Relaxed structures from a DFT study of As on Ge's site at the coherent twin boundary on (111) in Ge (Fd-3m)

They can include metastable forms, forms that only their symmetry keeps from distorting, and reference structures, such as a clean host or a free molecule. Many lattices were held, and may come from another functional. Learned potentials proposed many of the starting structures, and made any amorphous part.

A periodic cell with the fault and a point defect at one site (1 As and 239 Ge atoms, charge +1), relaxed in r2SCAN:
240
Lattice="12.0491 -6.9566 0 0 13.9131 0 0 0 32.8123" pbc="T T T"
Ge 6.027 -3.48 2.44
Ge 10.04 -3.477 2.449
Ge 4.027 -0.006 2.434
Ge 8.036 -0.001 2.44
Ge 2.009 3.489 2.434
Ge 6.028 3.479 2.449
Ge 10.04 3.476 2.44
Ge 0 6.959 2.44
Ge 4.018 6.959 2.44
Ge 8.031 6.956 2.44
Ge 12.041 6.951 2.434
Ge 2.009 10.432 2.449
Ge 2.01 -1.147 3.244
Ge 0.013 2.313 3.244
Ge 4.007 2.313 3.244
Ge 6.032 -1.163 3.257
Ge 10.045 -1.158 3.262
Ge 8.035 2.316 3.262
Ge 2.01 5.804 3.257
Ge 6.024 5.799 3.262
Ge 10.037 5.794 3.258
Ge -0.001 9.277 3.262
Ge 4.021 9.277 3.262
Ge 8.034 9.273 3.262
Ge 8.036 -4.637 5.716
Ge 12.012 -4.616 5.704
Ge 6.035 -1.165 5.71
Ge 10.042 -1.163 5.716
Ge 4.055 2.34 5.705
Ge 8.03 2.32 5.716
Ge 2.009 5.808 5.71
Ge 6.025 5.793 5.716
Ge 10.032 5.791 5.71
Ge 0.003 9.277 5.716
Ge 4.015 9.277 5.716
Ge 2.01 12.709 5.705
As 2.01 1.159 6.542
Ge 4.039 -2.317 6.56
Ge 8.039 -2.321 6.552
Ge 6.034 1.141 6.56
Ge 10.042 1.159 6.55
Ge 8.03 4.635 6.552
Ge 12.031 4.64 6.56
Ge 0.014 4.655 6.56
Ge 4.006 4.655 6.559
Ge 2.01 8.122 6.552
Ge 6.026 8.116 6.55
Ge 10.034 8.098 6.559
Ge 4.028 -2.324 9.034
Ge 8.035 -2.319 9.029
Ge 6.036 1.153 9.034
Ge 10.042 1.159 9.028
Ge 0.002 4.65 9.034
Ge 4.017 4.65 9.034
Ge 8.033 4.637 9.029
Ge 12.04 4.632 9.034
Ge 2.009 8.117 9.029
Ge 6.026 8.116 9.028
Ge 10.032 8.11 9.034
Ge 2.009 1.16 9.07
Ge 12.03 -4.627 9.843
Ge 4.036 2.33 9.843
Ge 2.009 12.731 9.843
Ge 8.028 -4.636 9.854
Ge 6.03 -1.163 9.86
Ge 10.037 -1.157 9.854
Ge 8.038 2.321 9.854
Ge 2.009 5.802 9.859
Ge 6.029 5.8 9.854
Ge 10.037 5.794 9.859
Ge 0 9.27 9.854
Ge 4.017 9.27 9.854
Ge 8.034 -4.639 12.309
Ge 2.01 -1.153 12.306
Ge 6.028 -1.161 12.313
Ge 10.043 -1.158 12.309
Ge 0.006 2.316 12.306
Ge 4.013 2.316 12.306
Ge 8.035 2.318 12.309
Ge 2.009 5.8 12.313
Ge 6.025 5.799 12.309
Ge 10.039 5.796 12.313
Ge 0 9.276 12.309
Ge 4.019 9.276 12.309
Ge 6.026 -3.48 13.128
Ge 10.043 -3.479 13.12
Ge 4.019 -0.001 13.125
Ge 8.035 0 13.128
Ge 2.009 3.48 13.125
Ge 6.024 3.478 13.12
Ge 10.041 3.477 13.128
Ge 0 6.958 13.128
Ge 4.017 6.958 13.128
Ge 8.032 6.956 13.128
Ge 12.048 6.955 13.124
Ge 2.009 10.436 13.121
Ge 6.026 -3.479 15.585
Ge 10.044 -3.48 15.581
Ge 0.001 0 15.583
Ge 4.016 0.001 15.584
Ge 8.034 0 15.585
Ge 2.009 3.477 15.584
Ge 6.023 3.477 15.58
Ge 10.041 3.478 15.585
Ge 0 6.957 15.585
Ge 4.017 6.957 15.585
Ge 8.032 6.957 15.585
Ge 2.009 10.438 15.581
Ge 10.041 -5.798 16.4
Ge 4.017 -2.319 16.4
Ge 8.035 -2.32 16.399
Ge 2.008 1.159 16.401
Ge 6.025 1.159 16.4
Ge 10.041 1.159 16.402
Ge 0 4.638 16.4
Ge 4.016 4.637 16.4
Ge 8.031 4.636 16.399
Ge 2.008 8.118 16.399
Ge 6.024 8.116 16.402
Ge 0 11.594 16.4
Ge 10.041 -5.797 18.858
Ge 4.016 -2.319 18.858
Ge 8.034 -2.32 18.857
Ge 2.008 1.159 18.859
Ge 6.024 1.159 18.858
Ge 10.041 1.159 18.86
Ge 0 4.637 18.858
Ge 4.016 4.637 18.858
Ge 8.031 4.637 18.857
Ge 2.008 8.117 18.857
Ge 6.024 8.116 18.86
Ge 0 11.594 18.858
Ge 8.032 -4.638 19.674
Ge 2.007 -1.16 19.675
Ge 6.024 -1.16 19.673
Ge 10.04 -1.16 19.674
Ge -0.001 2.318 19.675
Ge 4.015 2.318 19.675
Ge 8.032 2.318 19.674
Ge 2.007 5.797 19.673
Ge 6.023 5.796 19.674
Ge 10.04 5.796 19.673
Ge -0.001 9.275 19.674
Ge 4.015 9.275 19.674
Ge 8.033 -4.637 22.13
Ge 2.008 -1.159 22.13
Ge 6.025 -1.159 22.129
Ge 10.041 -1.159 22.13
Ge 0 2.319 22.13
Ge 4.016 2.319 22.13
Ge 8.032 2.319 22.13
Ge 2.008 5.798 22.129
Ge 6.024 5.798 22.13
Ge 10.04 5.797 22.129
Ge 0 9.276 22.13
Ge 4.016 9.276 22.13
Ge 12.048 -6.957 22.949
Ge 6.024 -3.478 22.949
Ge 10.04 -3.478 22.949
Ge 4.016 0 22.95
Ge 8.032 0 22.949
Ge 2.007 3.479 22.95
Ge 6.023 3.478 22.949
Ge 10.04 3.478 22.949
Ge -0.001 6.956 22.949
Ge 4.015 6.956 22.949
Ge 8.032 6.956 22.949
Ge 2.007 10.435 22.95
Ge 12.047 -6.957 25.428
Ge 6.023 -3.478 25.427
Ge 10.039 -3.478 25.428
Ge 4.016 0 25.429
Ge 8.031 0 25.428
Ge 12.048 0 25.427
Ge 2.007 3.479 25.429
Ge 6.023 3.478 25.427
Ge 10.04 3.478 25.428
Ge 4.015 6.957 25.428
Ge 8.032 6.957 25.428
Ge 2.007 10.435 25.428
Ge 8.032 -4.637 26.247
Ge 2.008 -1.159 26.247
Ge 6.025 -1.159 26.249
Ge 10.04 -1.159 26.247
Ge -0.001 2.32 26.247
Ge 4.016 2.32 26.247
Ge 8.032 2.32 26.247
Ge 2.008 5.798 26.249
Ge 6.024 5.798 26.247
Ge 10.04 5.797 26.249
Ge 0 9.276 26.247
Ge 4.016 9.276 26.247
Ge 8.032 -4.638 28.703
Ge 12.048 -4.638 28.703
Ge 2.007 -1.16 28.703
Ge 6.025 -1.16 28.705
Ge 10.04 -1.16 28.703
Ge 4.016 2.319 28.703
Ge 8.032 2.319 28.703
Ge 2.007 5.798 28.705
Ge 6.024 5.797 28.703
Ge 10.039 5.796 28.705
Ge -0.001 9.275 28.703
Ge 4.015 9.275 28.703
Ge 10.04 -5.797 29.519
Ge 4.016 -2.319 29.519
Ge 8.034 -2.32 29.521
Ge 2.008 1.159 29.517
Ge 6.025 1.16 29.519
Ge 10.04 1.16 29.518
Ge -0.001 4.638 29.519
Ge 4.016 4.638 29.518
Ge 8.031 4.637 29.521
Ge 2.008 8.118 29.521
Ge 6.024 8.116 29.518
Ge 0 11.594 29.519
Ge 4.018 -2.321 31.977
Ge 8.036 -2.321 31.981
Ge 2.008 1.159 31.975
Ge 6.027 1.159 31.977
Ge 10.041 1.159 31.976
Ge -0.001 4.639 31.977
Ge 4.017 4.639 31.977
Ge 8.03 4.636 31.981
Ge 2.008 8.118 31.981
Ge 6.025 8.116 31.976
Ge 10.039 8.115 31.977
Ge -0.001 11.592 31.977
Ge 6.027 -3.479 32.794
Ge 10.046 -3.481 32.799
Ge 0 0 32.788
Ge 4.018 0 32.788
Ge 8.035 -0.001 32.795
Ge 2.009 3.479 32.788
Ge 6.021 3.476 32.799
Ge 10.04 3.477 32.794
Ge 0 6.958 32.794
Ge 4.017 6.958 32.794
Ge 8.032 6.956 32.794
Ge 2.009 10.439 32.799

A periodic cell with the fault and a point defect at one site (1 As and 239 Ge atoms, charge +1), relaxed in r2SCAN:
240
Lattice="12.0491 -6.9566 0 0 13.9131 0 0 0 32.8123" pbc="T T T"
Ge 10.037 -3.476 2.439
Ge 4.018 -0.023 2.447
Ge 8.038 -0.002 2.437
Ge 12.045 0.004 2.439
Ge 1.99 3.49 2.448
Ge 6.045 3.49 2.448
Ge 10.047 3.481 2.44
Ge 4.017 6.961 2.437
Ge 8.038 6.96 2.439
Ge 12.046 6.954 2.437
Ge 2.008 10.429 2.439
Ge 6.026 10.429 2.439
Ge 4.018 2.32 3.217
Ge 8.034 -4.637 3.264
Ge 12.041 -4.642 3.256
Ge 6.035 -1.165 3.256
Ge 10.043 -1.159 3.262
Ge 8.044 2.315 3.256
Ge 2.009 5.809 3.256
Ge 6.027 5.809 3.256
Ge 10.042 5.797 3.261
Ge 0.002 9.276 3.264
Ge 4.018 9.277 3.262
Ge 2.001 12.748 3.256
Ge 8.033 -4.638 5.719
Ge 12.041 -4.619 5.707
Ge 6.013 -1.176 5.708
Ge 10.035 -1.156 5.715
As 4.017 2.319 5.719
Ge 8.041 2.338 5.707
Ge 1.988 5.795 5.707
Ge 6.045 5.794 5.707
Ge 10.047 5.8 5.715
Ge 0.001 9.276 5.719
Ge 4.017 9.268 5.715
Ge 2.022 12.737 5.707
Ge 10.046 -5.798 6.552
Ge 8.033 -2.315 6.552
Ge 12.039 -2.312 6.555
Ge 1.975 1.14 6.561
Ge 6.06 1.14 6.561
Ge 10.038 1.159 6.552
Ge 8.045 4.644 6.555
Ge 4.017 4.678 6.561
Ge 2.013 8.113 6.552
Ge 6.023 8.113 6.552
Ge 0.003 11.599 6.553
Ge 4.018 11.582 6.555
Ge 10.042 -5.798 9.029
Ge 8.034 -2.319 9.029
Ge 12.047 -2.317 9.031
Ge 2.014 1.163 9.045
Ge 6.02 1.162 9.044
Ge 10.042 1.159 9.029
Ge 4.017 4.632 9.045
Ge 8.037 4.64 9.031
Ge 2.009 8.117 9.029
Ge 6.025 8.117 9.029
Ge 0 11.594 9.03
Ge 4.017 11.591 9.031
Ge 8.033 -4.638 9.851
Ge 12.045 -4.635 9.851
Ge 6.024 -1.165 9.851
Ge 10.039 -1.159 9.854
Ge 4.017 2.319 9.865
Ge 8.037 2.322 9.851
Ge 2.003 5.799 9.851
Ge 6.03 5.799 9.851
Ge 10.043 5.798 9.854
Ge 0 9.275 9.852
Ge 4.016 9.272 9.854
Ge 2.009 12.748 9.851
Ge 8.034 -4.637 12.307
Ge 2.008 -1.158 12.309
Ge 6.026 -1.157 12.308
Ge 10.042 -1.159 12.309
Ge 0.002 2.318 12.308
Ge 4.018 2.319 12.321
Ge 8.033 2.318 12.308
Ge 2.011 5.797 12.308
Ge 6.024 5.798 12.309
Ge 10.041 5.797 12.309
Ge 0.001 9.276 12.308
Ge 4.017 9.276 12.309
Ge 6.025 -3.478 13.123
Ge 10.041 -3.479 13.124
Ge -0.001 0 13.126
Ge 4.017 -0.003 13.127
Ge 8.034 0 13.126
Ge 2.006 3.48 13.127
Ge 6.028 3.48 13.127
Ge 10.041 3.478 13.124
Ge 0.001 6.957 13.123
Ge 4.017 6.958 13.126
Ge 8.033 6.957 13.124
Ge 2.008 10.435 13.124
Ge 6.025 -3.477 15.582
Ge 10.042 -3.478 15.583
Ge 0 0 15.584
Ge 4.017 0 15.585
Ge 8.033 0 15.584
Ge 2.009 3.478 15.585
Ge 6.025 3.479 15.585
Ge 10.041 3.478 15.583
Ge 0.001 6.957 15.582
Ge 4.017 6.957 15.584
Ge 8.033 6.957 15.583
Ge 2.009 10.436 15.583
Ge 10.04 -5.797 16.4
Ge 4.016 -2.319 16.401
Ge 8.033 -2.319 16.399
Ge 2.008 1.159 16.401
Ge 6.025 1.159 16.401
Ge 10.041 1.159 16.4
Ge 0 4.638 16.4
Ge 4.016 4.638 16.401
Ge 8.033 4.638 16.4
Ge 2.008 8.116 16.4
Ge 6.024 8.116 16.4
Ge 0 11.594 16.4
Ge 10.04 -5.797 18.858
Ge 4.016 -2.319 18.859
Ge 8.033 -2.319 18.858
Ge 2.008 1.16 18.859
Ge 6.024 1.16 18.859
Ge 10.041 1.16 18.858
Ge 0 4.638 18.859
Ge 4.016 4.638 18.859
Ge 8.033 4.638 18.859
Ge 2.008 8.116 18.858
Ge 6.024 8.117 18.858
Ge 0 11.594 18.858
Ge 8.032 -4.638 19.674
Ge 2.007 -1.16 19.674
Ge 6.024 -1.16 19.674
Ge 10.04 -1.16 19.674
Ge -0.001 2.319 19.674
Ge 4.015 2.319 19.674
Ge 8.032 2.318 19.674
Ge 2.007 5.797 19.674
Ge 6.024 5.797 19.674
Ge 10.04 5.797 19.674
Ge -0.001 9.275 19.674
Ge 4.016 9.275 19.674
Ge 8.033 -4.637 22.13
Ge 2.008 -1.159 22.13
Ge 6.025 -1.159 22.13
Ge 10.04 -1.159 22.13
Ge -0.001 2.319 22.129
Ge 4.016 2.319 22.13
Ge 8.033 2.319 22.13
Ge 2.008 5.798 22.13
Ge 6.024 5.798 22.129
Ge 10.041 5.798 22.13
Ge 0 9.276 22.13
Ge 4.016 9.276 22.13
Ge 6.023 -3.478 22.949
Ge 10.04 -3.478 22.949
Ge -0.001 0 22.95
Ge 4.015 0 22.949
Ge 2.007 3.478 22.949
Ge 6.024 3.478 22.948
Ge 10.04 3.479 22.949
Ge -0.001 6.957 22.949
Ge 8.032 6.957 22.949
Ge 2.007 10.435 22.949
Ge 8.032 0 22.95
Ge 4.015 6.957 22.95
Ge 12.047 -6.957 25.429
Ge 6.023 -3.478 25.428
Ge 10.04 -3.478 25.428
Ge 4.015 0 25.427
Ge 8.032 0 25.429
Ge 12.048 0 25.427
Ge 2.007 3.478 25.427
Ge 6.023 3.478 25.427
Ge 10.04 3.478 25.428
Ge 4.015 6.957 25.429
Ge 8.031 6.957 25.428
Ge 2.007 10.435 25.428
Ge 8.032 -4.637 26.247
Ge 2.008 -1.159 26.248
Ge 6.024 -1.159 26.248
Ge 10.041 -1.159 26.249
Ge -0.001 2.32 26.247
Ge 4.016 2.32 26.246
Ge 8.032 2.32 26.247
Ge 2.008 5.797 26.247
Ge 6.024 5.797 26.247
Ge 10.04 5.797 26.249
Ge 0 9.276 26.247
Ge 4.016 9.277 26.249
Ge 8.032 -4.638 28.702
Ge 12.048 -4.638 28.703
Ge 2.007 -1.16 28.703
Ge 6.024 -1.16 28.703
Ge 10.042 -1.161 28.705
Ge 4.015 2.319 28.702
Ge 8.032 2.318 28.703
Ge 2.007 5.797 28.703
Ge 6.023 5.797 28.703
Ge 10.038 5.796 28.705
Ge -0.001 9.275 28.702
Ge 4.015 9.277 28.705
Ge 10.04 -5.797 29.518
Ge 4.016 -2.316 29.522
Ge 8.033 -2.319 29.518
Ge 2.008 1.16 29.518
Ge 6.024 1.16 29.517
Ge 10.041 1.16 29.518
Ge 0.002 4.636 29.522
Ge 4.016 4.637 29.518
Ge 8.03 4.636 29.522
Ge 2.008 8.117 29.518
Ge 6.024 8.116 29.518
Ge -0.001 11.594 29.518
Ge 10.04 -5.797 31.975
Ge 4.016 -2.318 31.982
Ge 8.033 -2.32 31.976
Ge 2.006 1.158 31.977
Ge 6.027 1.158 31.976
Ge 10.042 1.159 31.975
Ge 0.001 4.637 31.982
Ge 4.016 4.64 31.976
Ge 8.032 4.637 31.982
Ge 2.008 8.117 31.975
Ge 6.025 8.117 31.975
Ge -0.001 11.593 31.976
Ge 6.026 -3.478 32.794
Ge 10.041 -3.479 32.794
Ge 4.017 0.007 32.795
Ge 8.035 -0.001 32.792
Ge 2.014 3.475 32.796
Ge 6.019 3.475 32.795
Ge 10.042 3.477 32.794
Ge 0.001 6.958 32.794
Ge 4.017 6.959 32.792
Ge 8.033 6.958 32.794
Ge 12.048 6.956 32.792
Ge 2.008 10.435 32.794

A periodic cell with the fault and a point defect at one site (1 As and 239 Ge atoms, charge +1), relaxed in r2SCAN:
240
Lattice="12.0491 -6.9566 0 0 13.9131 0 0 0 32.8123" pbc="T T T"
Ge 6.023 -3.477 2.441
Ge 10.044 -3.477 2.441
Ge 4.017 -0.044 2.431
Ge 8.043 -0.005 2.437
Ge 1.971 3.5 2.431
Ge 6.063 3.5 2.431
Ge 10.039 3.479 2.441
Ge 0 6.954 2.441
Ge 4.017 6.968 2.437
Ge 8.033 6.954 2.441
Ge 12.04 6.951 2.437
Ge 2.011 10.436 2.441
Ge 12.041 -4.656 3.281
Ge 8.034 -4.637 3.272
Ge 6.046 -1.158 3.28
Ge 10.047 -1.162 3.272
As 4.018 2.32 3.269
Ge 8.043 2.302 3.28
Ge 2.02 5.815 3.28
Ge 6.015 5.815 3.281
Ge 10.037 5.794 3.272
Ge 0.001 9.276 3.272
Ge 4.018 9.282 3.272
Ge 1.989 12.755 3.28
Ge 8.033 -4.638 5.726
Ge 12.039 -4.633 5.731
Ge 6.026 -1.17 5.732
Ge 10.04 -1.158 5.726
Ge 8.043 2.324 5.732
Ge 1.999 5.803 5.732
Ge 6.034 5.803 5.732
Ge 10.042 5.798 5.726
Ge 0 9.275 5.726
Ge 4.017 9.274 5.726
Ge 2.008 12.742 5.731
Ge 4.017 2.319 5.769
Ge 1.99 1.149 6.542
Ge 6.045 1.149 6.543
Ge 4.017 4.66 6.543
Ge 8.039 -2.321 6.553
Ge 12.046 -2.316 6.555
Ge 10.047 1.157 6.554
Ge 8.038 4.641 6.555
Ge 12.046 4.635 6.553
Ge 2.009 8.122 6.553
Ge 6.026 8.122 6.554
Ge 10.037 8.114 6.553
Ge 4.018 11.589 6.554
Ge 10.041 -5.797 9.031
Ge 4.018 -2.32 9.032
Ge 8.035 -2.319 9.031
Ge 2.013 1.162 9.028
Ge 6.022 1.162 9.028
Ge 10.043 1.159 9.032
Ge 0 4.639 9.032
Ge 4.017 4.634 9.028
Ge 8.035 4.639 9.032
Ge 2.009 8.117 9.031
Ge 6.026 8.117 9.032
Ge 0 11.594 9.031
Ge 2.009 -1.159 9.848
Ge 6.025 -1.16 9.848
Ge 0 2.319 9.848
Ge 8.033 2.319 9.849
Ge 2.008 5.797 9.848
Ge 6.025 5.797 9.849
Ge 8.033 -4.638 9.852
Ge 10.04 -1.159 9.853
Ge 4.017 2.318 9.854
Ge 10.042 5.797 9.853
Ge 0 9.275 9.853
Ge 4.017 9.274 9.853
Ge 8.034 -4.637 12.308
Ge 2.009 -1.157 12.305
Ge 6.026 -1.157 12.305
Ge 10.042 -1.159 12.308
Ge 0.002 2.318 12.305
Ge 4.017 2.319 12.31
Ge 8.033 2.318 12.306
Ge 2.011 5.797 12.305
Ge 6.024 5.797 12.306
Ge 10.041 5.797 12.308
Ge 0.001 9.276 12.308
Ge 4.017 9.276 12.308
Ge 6.025 -3.477 13.122
Ge 10.042 -3.479 13.122
Ge 0 0 13.123
Ge 4.017 -0.001 13.123
Ge 8.034 0 13.124
Ge 2.008 3.479 13.123
Ge 6.025 3.479 13.123
Ge 10.04 3.478 13.122
Ge 0.001 6.956 13.122
Ge 4.017 6.957 13.124
Ge 8.032 6.956 13.122
Ge 2.009 10.436 13.122
Ge 6.025 -3.477 15.58
Ge 10.042 -3.478 15.581
Ge 0.001 0 15.581
Ge 4.017 0 15.581
Ge 8.033 0 15.582
Ge 2.009 3.479 15.582
Ge 6.025 3.479 15.581
Ge 10.041 3.478 15.581
Ge 0.001 6.956 15.581
Ge 4.017 6.957 15.582
Ge 8.033 6.956 15.581
Ge 2.009 10.436 15.581
Ge 10.041 -5.798 16.397
Ge 4.016 -2.319 16.398
Ge 8.033 -2.319 16.397
Ge 2.008 1.159 16.397
Ge 6.024 1.159 16.398
Ge 10.041 1.159 16.397
Ge 0 4.638 16.398
Ge 4.016 4.638 16.398
Ge 8.033 4.637 16.398
Ge 2.008 8.117 16.397
Ge 6.024 8.116 16.397
Ge 0 11.594 16.397
Ge 10.041 -5.797 18.856
Ge 4.016 -2.319 18.856
Ge 8.033 -2.319 18.856
Ge 2.008 1.159 18.856
Ge 6.024 1.159 18.856
Ge 10.041 1.159 18.856
Ge 0 4.638 18.856
Ge 4.016 4.638 18.856
Ge 8.033 4.638 18.856
Ge 2.008 8.116 18.856
Ge 6.024 8.116 18.856
Ge 0 11.594 18.855
Ge 8.032 -4.638 19.671
Ge 2.007 -1.16 19.671
Ge 6.024 -1.16 19.672
Ge 10.04 -1.16 19.671
Ge -0.001 2.318 19.671
Ge 4.016 2.318 19.672
Ge 8.032 2.318 19.672
Ge 2.008 5.797 19.672
Ge 6.024 5.797 19.672
Ge 10.04 5.797 19.671
Ge -0.001 9.275 19.671
Ge 4.016 9.275 19.672
Ge 8.033 -4.638 22.127
Ge 2.008 -1.159 22.127
Ge 6.025 -1.159 22.127
Ge 10.041 -1.159 22.127
Ge 0 2.319 22.127
Ge 4.016 2.319 22.127
Ge 8.033 2.319 22.127
Ge 2.008 5.798 22.127
Ge 6.024 5.798 22.127
Ge 10.041 5.797 22.127
Ge 0 9.276 22.127
Ge 4.016 9.275 22.127
Ge 12.048 -6.957 22.948
Ge 6.024 -3.479 22.947
Ge 10.04 -3.478 22.947
Ge 4.015 -0.001 22.946
Ge 8.032 -0.001 22.948
Ge 2.007 3.478 22.946
Ge 6.024 3.478 22.946
Ge 10.04 3.478 22.947
Ge -0.001 6.956 22.947
Ge 4.016 6.957 22.948
Ge 8.032 6.956 22.947
Ge 2.007 10.434 22.946
Ge 6.024 -3.479 25.425
Ge 10.04 -3.478 25.425
Ge 4.015 -0.001 25.425
Ge 8.033 -0.001 25.428
Ge 2.007 3.478 25.425
Ge 6.024 3.478 25.425
Ge 10.04 3.478 25.425
Ge -0.001 6.956 25.425
Ge 4.015 6.957 25.428
Ge 8.032 6.956 25.425
Ge 12.047 6.956 25.427
Ge 2.007 10.434 25.425
Ge 8.033 -4.638 26.245
Ge 2.008 -1.16 26.245
Ge 6.024 -1.16 26.245
Ge 10.042 -1.16 26.248
Ge -0.001 2.319 26.245
Ge 4.016 2.319 26.243
Ge 8.033 2.319 26.245
Ge 2.008 5.797 26.245
Ge 6.025 5.798 26.245
Ge 10.039 5.796 26.247
Ge 0 9.276 26.245
Ge 4.016 9.277 26.247
Ge 8.032 -4.638 28.7
Ge 12.047 -4.639 28.7
Ge 6.025 -1.161 28.7
Ge 10.043 -1.161 28.704
Ge 4.016 2.318 28.698
Ge 8.034 2.318 28.7
Ge 2.007 5.798 28.7
Ge 6.025 5.798 28.701
Ge 10.038 5.795 28.704
Ge -0.001 9.275 28.7
Ge 4.016 9.278 28.704
Ge 2.006 12.752 28.7
Ge 4.016 -2.314 29.522
Ge 8.034 -2.32 29.517
Ge 2.008 1.159 29.511
Ge 6.025 1.159 29.511
Ge 10.042 1.159 29.517
Ge 0.004 4.635 29.522
Ge 4.016 4.638 29.511
Ge 8.029 4.635 29.522
Ge 12.048 4.637 29.517
Ge 2.008 8.117 29.517
Ge 6.025 8.118 29.517
Ge 10.039 8.115 29.517
Ge 8.035 -2.321 31.975
Ge 1.999 1.154 31.969
Ge 6.034 1.154 31.968
Ge 10.043 1.158 31.974
Ge -0.001 4.638 31.984
Ge 4.017 4.648 31.969
Ge 8.035 4.638 31.984
Ge 12.048 4.636 31.974
Ge 2.008 8.118 31.974
Ge 6.025 8.118 31.974
Ge 10.039 8.115 31.974
Ge 4.016 11.593 31.984
Ge 6.028 -3.477 32.797
Ge 10.041 -3.481 32.797
Ge 4.017 0.013 32.781
Ge 8.039 -0.003 32.794
Ge 2.02 3.472 32.78
Ge 6.014 3.472 32.781
Ge 10.042 3.475 32.797
Ge 0.003 6.959 32.797
Ge 4.017 6.963 32.794
Ge 8.031 6.959 32.797
Ge 12.044 6.953 32.793
Ge 2.006 10.436 32.797
